Relaxed surfaces of Hf2Nb2C3 (R-3m)

Miller indices refer to the conventional cell with roughly a = 3.2 Å, c = 30.6 Å. A slab's termination, or an adsorbate's site, needn't be the most stable one. Unless it was free, the lattice is the bulk crystal's, which may come from another functional.

A (10-17) slab (12 C, 8 Hf and 8 Nb atoms), relaxed in RPBE:
28
Lattice="3.2443 0 0 -1.6221 12.2529 0 0 0 22.6614" pbc="T T F"
C -0.002 12.11 7.629
C 1.621 3.22 7.664
Nb 1.62 10.747 7.724
Hf -0.001 1.618 7.756
C 1.622 6.607 7.844
Hf 0 4.827 7.879
Nb 0 8.005 8.145
Nb -0.002 12.179 9.934
C -0.001 1.419 10.007
Hf 1.621 3.103 10.072
C 0 4.731 10.109
Hf 1.622 6.353 10.251
C 0.001 8.061 10.281
Nb 1.624 9.575 10.423
Nb -0.002 1.402 12.238
C 1.622 2.916 12.38
Hf 0 4.624 12.411
C 1.623 6.246 12.553
Hf 0.001 7.874 12.589
C 1.623 9.558 12.654
Nb 0.002 11.051 12.727
Nb 1.622 2.971 14.516
C 0 4.37 14.818
Hf 1.623 6.149 14.782
Nb 0.002 0.229 14.937
Hf 1.623 9.359 14.905
C 0.001 7.756 14.997
C 0.002 11.12 15.032

A (10-17) slab with O added as an adsorbate (24 C, 16 Hf, 16 Nb and 1 O atoms), relaxed in RPBE with the first 28 atoms held:
57
Lattice="6.4885 0 0 -1.6221 12.2529 0 0 0 22.6614" pbc="T T F"
C 1.621 3.22 6.414
C 4.865 3.22 6.414
C -0.002 12.11 6.379
C 3.243 12.11 6.379
Hf -0.001 1.618 6.506
Hf 3.243 1.618 6.506
Nb 1.62 10.747 6.474
Nb 4.865 10.747 6.474
Hf 0 4.827 6.629
Hf 3.244 4.827 6.629
C 1.622 6.607 6.594
C 4.866 6.607 6.594
Nb 0 8.005 6.895
Nb 3.244 8.005 6.895
Nb -0.002 12.179 8.684
Nb 3.242 12.179 8.684
C -0.001 1.419 8.757
C 3.243 1.419 8.757
Hf 1.621 3.103 8.822
Hf 4.865 3.103 8.822
C 0 4.731 8.859
C 3.244 4.731 8.859
Hf 1.622 6.353 9.001
Hf 4.867 6.353 9.001
C 0.001 8.061 9.031
C 3.245 8.061 9.031
Nb 1.624 9.575 9.173
Nb 4.868 9.575 9.173
Nb 0.001 1.393 11
Nb 3.237 1.392 11
C 1.621 2.922 11.137
C 4.866 2.922 11.139
Hf 0.003 4.621 11.154
Hf 3.24 4.621 11.154
C 1.622 6.242 11.303
C 4.867 6.247 11.299
Hf 0.001 7.874 11.334
Hf 3.245 7.873 11.335
C 1.628 9.559 11.402
C 4.861 9.559 11.401
Nb 0.003 11.052 11.478
Nb 3.248 11.059 11.497
Nb 4.865 2.999 13.24
Nb 1.62 2.958 13.321
C 0.001 4.377 13.548
C 3.245 4.377 13.548
Hf 1.62 6.153 13.526
Hf 4.868 6.159 13.524
Nb 0.062 0.22 13.742
Nb 3.189 0.221 13.739
C 0 7.74 13.745
C 3.246 7.736 13.732
Hf 1.634 9.358 13.654
Hf 4.856 9.359 13.653
C 0.001 11.006 13.705
C 3.246 11.085 13.826
O 1.624 1.402 14.612
